Relaxed point defects in Pb (Fm-3m)

Each is one defect in a periodic cell, named by the atoms that it adds and removes. Nearby atoms may have rearranged, and its site needn't be the most stable one. Unless it was free, the lattice is the bulk crystal's, which may come from another functional.

One Pb vacancy (Pb47), relaxed in r2SCAN:
47
Lattice="-4.9965 9.993 4.9965 9.993 -4.9965 4.9965 22.4843 -14.9895 -12.4913" pbc="T T T"
Pb 29.999 -17.543 -7.494
Pb 27.481 -14.987 -7.485
Pb 19.983 -12.494 -7.491
Pb 17.495 -9.966 -7.516
Pb 24.987 -14.989 -4.962
Pb 22.491 -12.485 -4.989
Pb 27.47 -12.468 -4.977
Pb 19.949 -9.976 -5.012
Pb 24.992 -9.983 -4.971
Pb 12.512 -7.499 -5.009
Pb 17.514 -7.439 -5.032
Pb 9.983 -5.051 -5.004
Pb 14.995 -5.01 -4.986
Pb 17.476 -4.983 -2.562
Pb 25.043 -12.458 -2.51
Pb 17.452 -9.963 -2.503
Pb 22.476 -10.015 -2.532
Pb 15.017 -7.499 -2.49
Pb 19.971 -7.5 -2.483
Pb 12.492 -5.01 -2.508
Pb 4.983 -2.476 -2.482
Pb 10.013 -2.525 -2.504
Pb 17.468 -7.468 0.006
Pb 22.497 -7.517 -0.016
Pb 14.989 -4.983 0.01
Pb 7.509 -2.493 -0.015
Pb 12.464 -2.494 -0.009
Pb 5.005 0.022 0.033
Pb 10.029 -0.03 0.004
Pb 2.437 2.465 0.012
Pb 10.005 -5.01 0.063
Pb 12.486 -4.983 2.488
Pb 17.498 -4.943 2.506
Pb 9.967 -2.554 2.534
Pb 4.997 -2.498 2.498
Pb 14.969 -2.494 2.51
Pb 2.489 -0.01 2.472
Pb 7.532 -0.017 2.514
Pb 0.011 2.475 2.479
Pb 4.99 2.492 2.49
Pb -2.498 4.997 2.498
Pb 2.493 4.996 2.464
Pb 9.985 -0.027 5.017
Pb 2.498 2.498 4.997
Pb 7.498 2.501 4.992
Pb 0 4.994 4.987
Pb -2.519 7.55 4.996
